Relaxed structures from a DFT study of the reaction aniline → NHPh* + H* (dissociative adsorption) on bare Mo(110)

They can include metastable forms and reference structures, such as a clean host or a free molecule. Learned potentials proposed many of the starting structures, and made any amorphous part.

A slab (C6H7Mo64N), relaxed in r2SCAN+rVV10 with the first 32 atoms held:
78
Lattice="10.8912 0 0 -3.6304 10.2683 0 0 0 22.5" pbc="T T F"
Mo 0.908 1.284 6
Mo 3.63 1.284 6
Mo 6.353 1.284 6
Mo 9.076 1.284 6
Mo 0 3.851 6
Mo 2.723 3.851 6
Mo 5.446 3.851 6
Mo 8.168 3.851 6
Mo -0.908 6.418 6
Mo 1.815 6.418 6
Mo 4.538 6.418 6
Mo 7.261 6.418 6
Mo -1.815 8.985 6
Mo 0.908 8.985 6
Mo 3.63 8.985 6
Mo 6.353 8.985 6
Mo 0 0 8.223
Mo 2.723 0 8.223
Mo 5.446 0 8.223
Mo 8.168 0 8.223
Mo -0.908 2.567 8.223
Mo 1.815 2.567 8.223
Mo 4.538 2.567 8.223
Mo 7.261 2.567 8.223
Mo -1.815 5.134 8.223
Mo 0.908 5.134 8.223
Mo 3.63 5.134 8.223
Mo 6.353 5.134 8.223
Mo -2.723 7.701 8.223
Mo 0 7.701 8.223
Mo 2.723 7.701 8.223
Mo 5.446 7.701 8.223
Mo 0.908 1.269 10.436
Mo 2.746 3.85 10.447
Mo 8.166 3.851 10.442
Mo -0.904 6.414 10.444
Mo 1.815 6.416 10.443
Mo -1.831 8.979 10.443
Mo 3.635 8.985 10.448
Mo 6.348 8.975 10.443
Mo 3.625 1.299 10.453
Mo 6.344 1.294 10.457
Mo 9.086 1.274 10.462
Mo 0.006 3.844 10.452
Mo 5.456 3.851 10.455
Mo 4.539 6.42 10.464
Mo 7.266 6.415 10.467
Mo 0.896 8.993 10.455
Mo 8.164 0 12.586
Mo 1.794 2.57 12.632
Mo 7.271 2.568 12.587
Mo 9.937 2.617 12.601
Mo -1.803 5.124 12.59
Mo 6.361 5.13 12.596
Mo 0.909 5.156 12.578
Mo 3.636 5.152 12.558
Mo -2.709 7.685 12.577
Mo 0.025 7.674 12.575
Mo 2.735 7.698 12.601
Mo 5.442 7.709 12.584
Mo 1.855 10.239 12.563
Mo 4.542 2.533 12.693
Mo -0.877 10.222 12.699
Mo -3.595 10.267 12.688
C 0.331 1.866 14.585
C 2.779 1.673 14.768
C 1.623 2.509 14.823
C 2.689 0.229 14.884
C 0.184 0.441 14.863
N 4.068 2.288 14.928
H -0.54 2.485 14.865
C -2.268 9.909 14.874
H -2.346 8.889 15.239
H 10.173 0.075 15.34
H 1.674 3.485 15.294
H 4.742 1.689 15.393
H 4.018 3.185 15.398
H -0.146 9.97 15.4

A slab (C6H7Mo64N), relaxed in r2SCAN+rVV10 with the first 32 atoms held:
78
Lattice="10.8912 0 0 -3.6304 10.2683 0 0 0 22.5" pbc="T T F"
Mo 0.908 1.284 6
Mo 3.63 1.284 6
Mo 6.353 1.284 6
Mo 9.076 1.284 6
Mo 0 3.851 6
Mo 2.723 3.851 6
Mo 5.446 3.851 6
Mo 8.168 3.851 6
Mo -0.908 6.418 6
Mo 1.815 6.418 6
Mo 4.538 6.418 6
Mo 7.261 6.418 6
Mo -1.815 8.985 6
Mo 0.908 8.985 6
Mo 3.63 8.985 6
Mo 6.353 8.985 6
Mo 0 0 8.223
Mo 2.723 0 8.223
Mo 5.446 0 8.223
Mo 8.168 0 8.223
Mo -0.908 2.567 8.223
Mo 1.815 2.567 8.223
Mo 4.538 2.567 8.223
Mo 7.261 2.567 8.223
Mo -1.815 5.134 8.223
Mo 0.908 5.134 8.223
Mo 3.63 5.134 8.223
Mo 6.353 5.134 8.223
Mo -2.723 7.701 8.223
Mo 0 7.701 8.223
Mo 2.723 7.701 8.223
Mo 5.446 7.701 8.223
Mo 9.078 1.279 10.449
Mo 2.731 3.83 10.447
Mo 0.002 3.851 10.444
Mo -0.903 6.416 10.444
Mo 4.551 6.422 10.434
Mo 7.261 6.435 10.442
Mo 0.907 8.987 10.443
Mo 6.361 8.993 10.442
Mo 0.907 1.282 10.465
Mo 3.633 1.273 10.455
Mo 6.34 1.289 10.456
Mo 5.429 3.85 10.453
Mo 8.157 3.859 10.454
Mo 1.824 6.414 10.454
Mo -1.81 8.981 10.468
Mo 3.643 8.979 10.462
Mo 8.169 0.006 12.586
Mo 10.882 0 12.584
Mo 7.3 2.539 12.562
Mo -0.902 2.559 12.602
Mo 1.802 2.556 12.559
Mo -1.782 5.119 12.574
Mo 0.888 5.125 12.578
Mo 3.621 5.153 12.633
Mo -2.702 7.695 12.578
Mo 0.014 7.693 12.591
Mo 2.662 7.73 12.603
Mo -0.901 10.261 12.597
Mo 1.818 10.258 12.587
Mo 4.57 2.574 12.694
Mo 6.407 5.122 12.696
Mo 5.457 7.667 12.687
C 3.801 6.77 14.583
C 4.793 4.525 14.771
C 3.622 5.338 14.824
N 4.642 3.106 14.929
C 6.126 5.088 14.881
C 6.24 6.534 14.874
H 2.927 7.386 14.863
C 5.096 7.382 14.862
H 7.179 6.944 15.235
H 2.717 4.967 15.292
H 5.142 8.354 15.337
H 5.43 2.667 15.393
H 3.778 2.853 15.398
H 6.892 4.511 15.389

A slab (C6H7Mo64N), relaxed in r2SCAN+rVV10 with the first 32 atoms held:
78
Lattice="10.8912 0 0 -3.6304 10.2683 0 0 0 22.5" pbc="T T F"
Mo 0.908 1.284 6
Mo 3.63 1.284 6
Mo 6.353 1.284 6
Mo 9.076 1.284 6
Mo 0 3.851 6
Mo 2.723 3.851 6
Mo 5.446 3.851 6
Mo 8.168 3.851 6
Mo -0.908 6.418 6
Mo 1.815 6.418 6
Mo 4.538 6.418 6
Mo 7.261 6.418 6
Mo -1.815 8.985 6
Mo 0.908 8.985 6
Mo 3.63 8.985 6
Mo 6.353 8.985 6
Mo 0 0 8.223
Mo 2.723 0 8.223
Mo 5.446 0 8.223
Mo 8.168 0 8.223
Mo -0.908 2.567 8.223
Mo 1.815 2.567 8.223
Mo 4.538 2.567 8.223
Mo 7.261 2.567 8.223
Mo -1.815 5.134 8.223
Mo 0.908 5.134 8.223
Mo 3.63 5.134 8.223
Mo 6.353 5.134 8.223
Mo -2.723 7.701 8.223
Mo 0 7.701 8.223
Mo 2.723 7.701 8.223
Mo 5.446 7.701 8.223
Mo 6.344 1.304 10.447
Mo 9.074 1.283 10.444
Mo -0.002 3.855 10.449
Mo -0.916 6.409 10.442
Mo 4.538 6.416 10.443
Mo -1.815 8.967 10.442
Mo 0.894 8.98 10.434
Mo 6.348 8.987 10.443
Mo 0.919 1.276 10.454
Mo 3.647 1.284 10.452
Mo 2.736 3.845 10.456
Mo 5.443 3.862 10.454
Mo 8.169 3.852 10.465
Mo 1.803 6.423 10.462
Mo 7.256 6.422 10.468
Mo 3.621 8.989 10.453
Mo 8.188 0.01 12.578
Mo 10.857 0.015 12.574
Mo 1.775 2.594 12.562
Mo 7.273 2.578 12.559
Mo 9.978 2.576 12.602
Mo -1.807 5.133 12.584
Mo 0.908 5.129 12.586
Mo 3.628 5.143 12.587
Mo 6.347 5.141 12.596
Mo 2.783 7.674 12.604
Mo 5.43 7.709 12.59
Mo 8.148 7.707 12.578
Mo 1.824 10.249 12.632
Mo 2.669 0.013 12.697
Mo 4.507 2.561 12.694
Mo -0.012 7.734 12.686
C 1.643 8.636 14.585
C 4.28 0.612 14.772
C 1.821 10.068 14.825
C 2.948 0.049 14.881
N 4.432 2.031 14.929
C 0.348 8.024 14.861
H 2.517 8.02 14.866
C -0.798 8.871 14.869
H -1.736 8.46 15.232
H 6.357 0.172 15.291
H 0.302 7.053 15.34
H 2.182 0.624 15.391
H 5.295 2.284 15.4
H 3.643 2.472 15.39

A slab (C6H7Mo64N), relaxed in r2SCAN+rVV10 with the first 32 atoms held:
78
Lattice="10.8912 0 0 -3.6304 10.2683 0 0 0 22.5" pbc="T T F"
Mo 0.908 1.284 6
Mo 3.63 1.284 6
Mo 6.353 1.284 6
Mo 9.076 1.284 6
Mo 0 3.851 6
Mo 2.723 3.851 6
Mo 5.446 3.851 6
Mo 8.168 3.851 6
Mo -0.908 6.418 6
Mo 1.815 6.418 6
Mo 4.538 6.418 6
Mo 7.261 6.418 6
Mo -1.815 8.985 6
Mo 0.908 8.985 6
Mo 3.63 8.985 6
Mo 6.353 8.985 6
Mo 0 0 8.223
Mo 2.723 0 8.223
Mo 5.446 0 8.223
Mo 8.168 0 8.223
Mo -0.908 2.567 8.223
Mo 1.815 2.567 8.223
Mo 4.538 2.567 8.223
Mo 7.261 2.567 8.223
Mo -1.815 5.134 8.223
Mo 0.908 5.134 8.223
Mo 3.63 5.134 8.223
Mo 6.353 5.134 8.223
Mo -2.723 7.701 8.223
Mo 0 7.701 8.223
Mo 2.723 7.701 8.223
Mo 5.446 7.701 8.223
Mo 0.909 1.284 10.443
Mo 6.33 1.284 10.446
Mo 8.168 3.865 10.434
Mo -0.903 6.428 10.442
Mo 1.81 6.418 10.449
Mo 7.277 6.423 10.442
Mo 3.63 8.986 10.444
Mo 6.35 8.989 10.443
Mo 3.619 1.282 10.455
Mo 9.069 1.29 10.453
Mo 2.732 3.84 10.456
Mo 5.451 3.834 10.452
Mo -0.009 3.861 10.462
Mo 4.549 6.41 10.454
Mo -1.821 8.988 10.467
Mo 0.906 8.983 10.465
Mo 2.715 0.004 12.596
Mo 10.878 0.011 12.59
Mo -0.861 2.518 12.603
Mo 1.805 2.566 12.586
Mo 7.283 2.565 12.632
Mo 0.912 5.136 12.586
Mo 3.591 5.161 12.562
Mo 0.003 7.692 12.584
Mo 2.712 7.703 12.602
Mo 5.42 7.727 12.573
Mo 8.157 7.719 12.578
Mo 4.536 10.246 12.578
Mo 1.809 10.252 12.559
Mo 4.534 2.599 12.694
Mo 9.04 5.134 12.687
Mo 6.323 5.182 12.694
C 8.744 3.277 14.584
C 7.455 2.629 14.824
C 6.297 3.46 14.772
H 9.617 2.66 14.864
N 5.01 2.842 14.929
C 8.887 4.702 14.862
C 6.381 4.904 14.88
C 7.704 5.497 14.871
H 7.776 6.519 15.233
H 7.408 1.651 15.29
H -1.105 5.072 15.34
H 5.061 1.943 15.396
H 4.332 3.437 15.393
H 5.58 5.433 15.387

A slab (C6H7Mo64N), relaxed in r2SCAN+rVV10 with the first 32 atoms held:
78
Lattice="10.8912 0 0 -3.6304 10.2683 0 0 0 22.5" pbc="T T F"
Mo 0.908 1.284 6
Mo 3.63 1.284 6
Mo 6.353 1.284 6
Mo 9.076 1.284 6
Mo 0 3.851 6
Mo 2.723 3.851 6
Mo 5.446 3.851 6
Mo 8.168 3.851 6
Mo -0.908 6.418 6
Mo 1.815 6.418 6
Mo 4.538 6.418 6
Mo 7.261 6.418 6
Mo -1.815 8.985 6
Mo 0.908 8.985 6
Mo 3.63 8.985 6
Mo 6.353 8.985 6
Mo 0 0 8.223
Mo 2.723 0 8.223
Mo 5.446 0 8.223
Mo 8.168 0 8.223
Mo -0.908 2.567 8.223
Mo 1.815 2.567 8.223
Mo 4.538 2.567 8.223
Mo 7.261 2.567 8.223
Mo -1.815 5.134 8.223
Mo 0.908 5.134 8.223
Mo 3.63 5.134 8.223
Mo 6.353 5.134 8.223
Mo -2.723 7.701 8.223
Mo 0 7.701 8.223
Mo 2.723 7.701 8.223
Mo 5.446 7.701 8.223
Mo 3.608 1.266 10.446
Mo 9.075 1.291 10.435
Mo 5.442 3.819 10.445
Mo 1.813 6.414 10.441
Mo 7.267 6.462 10.445
Mo -1.8 8.992 10.441
Mo 6.369 9.004 10.426
Mo 0.906 1.298 10.465
Mo 6.348 1.283 10.466
Mo 2.723 3.844 10.476
Mo 8.177 3.848 10.455
Mo -0.011 3.863 10.46
Mo -0.9 6.429 10.455
Mo 4.534 6.421 10.457
Mo 0.91 8.982 10.452
Mo 3.65 8.971 10.457
Mo 6.334 5.084 12.463
Mo 10.871 0.033 12.56
Mo 1.839 2.591 12.616
Mo 9.963 2.556 12.575
Mo 0.881 5.135 12.6
Mo 3.578 5.197 12.603
Mo 0.021 7.7 12.58
Mo 2.698 7.702 12.586
Mo 1.834 10.235 12.572
Mo 4.543 10.248 12.582
Mo -0.905 10.262 12.6
Mo 7.26 2.464 12.664
Mo 4.573 2.562 12.697
Mo -1.815 5.175 12.681
Mo 8.117 7.663 12.652
Mo 5.475 7.736 12.778
H 3.09 1.672 13.745
N 5.992 3.11 14.342
C 6.251 4.506 14.586
C 7.626 4.956 14.594
C 5.219 5.498 14.555
C 7.996 6.359 14.692
C 6.902 7.358 14.734
H 4.2 5.144 14.805
C 5.514 6.911 14.822
H 8.356 4.204 14.908
H 5.982 2.544 15.188
H -2.034 6.591 15.311
H 7.131 8.26 15.291
H 4.839 7.459 15.473

A slab (C6H7Mo64N), relaxed in r2SCAN+rVV10 with the first 32 atoms held:
78
Lattice="10.8912 0 0 -3.6304 10.2683 0 0 0 22.5" pbc="T T F"
Mo 0.908 1.284 6
Mo 3.63 1.284 6
Mo 6.353 1.284 6
Mo 9.076 1.284 6
Mo 0 3.851 6
Mo 2.723 3.851 6
Mo 5.446 3.851 6
Mo 8.168 3.851 6
Mo -0.908 6.418 6
Mo 1.815 6.418 6
Mo 4.538 6.418 6
Mo 7.261 6.418 6
Mo -1.815 8.985 6
Mo 0.908 8.985 6
Mo 3.63 8.985 6
Mo 6.353 8.985 6
Mo 0 0 8.223
Mo 2.723 0 8.223
Mo 5.446 0 8.223
Mo 8.168 0 8.223
Mo -0.908 2.567 8.223
Mo 1.815 2.567 8.223
Mo 4.538 2.567 8.223
Mo 7.261 2.567 8.223
Mo -1.815 5.134 8.223
Mo 0.908 5.134 8.223
Mo 3.63 5.134 8.223
Mo 6.353 5.134 8.223
Mo -2.723 7.701 8.223
Mo 0 7.701 8.223
Mo 2.723 7.701 8.223
Mo 5.446 7.701 8.223
Mo 3.642 1.31 10.445
Mo 0.003 3.845 10.436
Mo 5.469 3.866 10.449
Mo -0.923 6.398 10.427
Mo 7.253 6.403 10.441
Mo -1.823 8.942 10.446
Mo 3.631 8.989 10.441
Mo 0.9 1.285 10.455
Mo 6.351 1.29 10.476
Mo 9.088 1.271 10.464
Mo 8.173 3.837 10.459
Mo 2.731 3.854 10.472
Mo 1.791 6.433 10.455
Mo 4.534 6.42 10.455
Mo 0.912 8.979 10.456
Mo 6.345 8.971 10.457
Mo 2.744 0.045 12.466
Mo 7.252 2.532 12.593
Mo -0.879 2.578 12.582
Mo 1.809 2.666 12.649
Mo -1.802 5.102 12.565
Mo 6.389 5.114 12.595
Mo 0.912 5.153 12.582
Mo 3.615 5.17 12.59
Mo 2.754 7.694 12.588
Mo 5.415 7.713 12.577
Mo 1.86 10.208 12.61
Mo 4.568 10.258 12.604
Mo 4.52 2.556 12.714
Mo -2.675 7.735 12.652
Mo 7.266 10.222 12.686
Mo -0.023 7.664 12.777
H 4.907 4.258 13.702
N 3.087 2.001 14.331
C 1.443 0.165 14.599
C 2.82 0.61 14.591
C 0.22 9.886 14.559
C -1.462 8.03 14.734
C -2.558 9.029 14.695
C -0.075 8.476 14.829
H 1.241 10.243 14.805
H 0.714 0.917 14.917
H 3.078 2.582 15.167
H -1.693 7.125 15.286
H 7.474 8.796 15.316
H 0.599 7.928 15.48

A slab (C6H7Mo64N), relaxed in r2SCAN+rVV10 with the first 32 atoms held:
78
Lattice="10.8912 0 0 -3.6304 10.2683 0 0 0 22.5" pbc="T T F"
Mo 0.908 1.284 6
Mo 3.63 1.284 6
Mo 6.353 1.284 6
Mo 9.076 1.284 6
Mo 0 3.851 6
Mo 2.723 3.851 6
Mo 5.446 3.851 6
Mo 8.168 3.851 6
Mo -0.908 6.418 6
Mo 1.815 6.418 6
Mo 4.538 6.418 6
Mo 7.261 6.418 6
Mo -1.815 8.985 6
Mo 0.908 8.985 6
Mo 3.63 8.985 6
Mo 6.353 8.985 6
Mo 0 0 8.223
Mo 2.723 0 8.223
Mo 5.446 0 8.223
Mo 8.168 0 8.223
Mo -0.908 2.567 8.223
Mo 1.815 2.567 8.223
Mo 4.538 2.567 8.223
Mo 7.261 2.567 8.223
Mo -1.815 5.134 8.223
Mo 0.908 5.134 8.223
Mo 3.63 5.134 8.223
Mo 6.353 5.134 8.223
Mo -2.723 7.701 8.223
Mo 0 7.701 8.223
Mo 2.723 7.701 8.223
Mo 5.446 7.701 8.223
Mo 0.904 1.27 10.439
Mo -0.004 3.821 10.425
Mo 8.159 3.852 10.446
Mo 1.831 6.418 10.449
Mo 4.555 6.441 10.415
Mo 7.266 6.42 10.44
Mo 0.907 8.99 10.446
Mo 3.63 9.008 10.44
Mo 3.62 1.291 10.464
Mo 6.344 1.297 10.46
Mo 9.073 1.28 10.46
Mo 2.711 3.847 10.495
Mo 5.431 3.859 10.474
Mo -0.885 6.408 10.463
Mo -1.804 8.978 10.458
Mo 6.36 8.991 10.462
Mo 9.974 2.538 12.543
Mo 0.011 0.007 12.581
Mo 5.435 0.003 12.585
Mo 7.254 2.569 12.613
Mo 9.052 5.129 12.577
Mo 6.343 5.151 12.613
Mo -0.001 7.688 12.624
Mo 2.734 7.708 12.586
Mo 5.491 7.713 12.554
Mo 8.171 7.678 12.586
Mo -0.907 10.225 12.56
Mo 4.509 10.265 12.579
Mo 4.542 2.496 12.748
Mo 1.848 2.572 12.656
Mo 0.776 5.067 12.724
Mo 3.686 5.27 12.663
H 6.018 3.469 13.755
N 3.128 2.67 14.421
C 2.73 6.398 14.6
C 1.233 6.451 14.563
C 2.532 3.928 14.669
C 3.362 5.096 14.799
C 1.108 4.007 14.875
C 0.47 5.278 14.941
H 0.784 7.408 14.877
H 2.943 1.962 15.125
H 3.231 7.227 15.105
H 0.571 3.114 15.181
H 4.284 5.004 15.362
H -0.519 5.381 15.369

A slab (C6H7Mo64N), relaxed in r2SCAN+rVV10 with the first 32 atoms held:
78
Lattice="10.8912 0 0 -3.6304 10.2683 0 0 0 22.5" pbc="T T F"
Mo 0.908 1.284 6
Mo 3.63 1.284 6
Mo 6.353 1.284 6
Mo 9.076 1.284 6
Mo 0 3.851 6
Mo 2.723 3.851 6
Mo 5.446 3.851 6
Mo 8.168 3.851 6
Mo -0.908 6.418 6
Mo 1.815 6.418 6
Mo 4.538 6.418 6
Mo 7.261 6.418 6
Mo -1.815 8.985 6
Mo 0.908 8.985 6
Mo 3.63 8.985 6
Mo 6.353 8.985 6
Mo 0 0 8.223
Mo 2.723 0 8.223
Mo 5.446 0 8.223
Mo 8.168 0 8.223
Mo -0.908 2.567 8.223
Mo 1.815 2.567 8.223
Mo 4.538 2.567 8.223
Mo 7.261 2.567 8.223
Mo -1.815 5.134 8.223
Mo 0.908 5.134 8.223
Mo 3.63 5.134 8.223
Mo 6.353 5.134 8.223
Mo -2.723 7.701 8.223
Mo 0 7.701 8.223
Mo 2.723 7.701 8.223
Mo 5.446 7.701 8.223
Mo 6.352 1.3 10.438
Mo 5.474 3.861 10.439
Mo 8.176 3.85 10.441
Mo 1.807 6.424 10.435
Mo 4.528 6.427 10.449
Mo 0.893 8.978 10.417
Mo 6.354 8.992 10.447
Mo 0.898 1.285 10.46
Mo 3.622 1.281 10.468
Mo 9.064 1.295 10.476
Mo 0.009 3.837 10.467
Mo 2.716 3.839 10.46
Mo -0.913 6.412 10.458
Mo 7.261 6.418 10.472
Mo -1.826 8.985 10.458
Mo 3.626 8.996 10.452
Mo 10.875 0.003 12.6
Mo -0.894 2.565 12.594
Mo 4.525 2.639 12.598
Mo 0.906 5.145 12.594
Mo 6.41 5.149 12.576
Mo 9.07 5.117 12.595
Mo 3.609 5.237 12.566
Mo -2.721 7.708 12.59
Mo -0.014 7.67 12.564
Mo 2.672 7.716 12.581
Mo 5.416 7.715 12.613
Mo 1.786 10.198 12.635
Mo 4.569 10.222 12.609
Mo -0.925 10.251 12.586
Mo 1.813 2.59 12.716
Mo 7.217 2.557 12.73
H 5.103 6.029 13.701
N 3.238 2.801 14.406
C 6.855 0.66 14.619
C 4.381 0.639 14.675
C 4.415 2.093 14.706
C 1.985 10.192 14.829
H 7.769 0.096 14.879
C 6.914 2.089 14.905
C 5.671 2.797 14.851
H 3.208 3.704 14.875
H 3.454 0.174 15.026
H 5.639 3.828 15.191
H 2.003 9.218 15.301
H 7.745 2.493 15.471
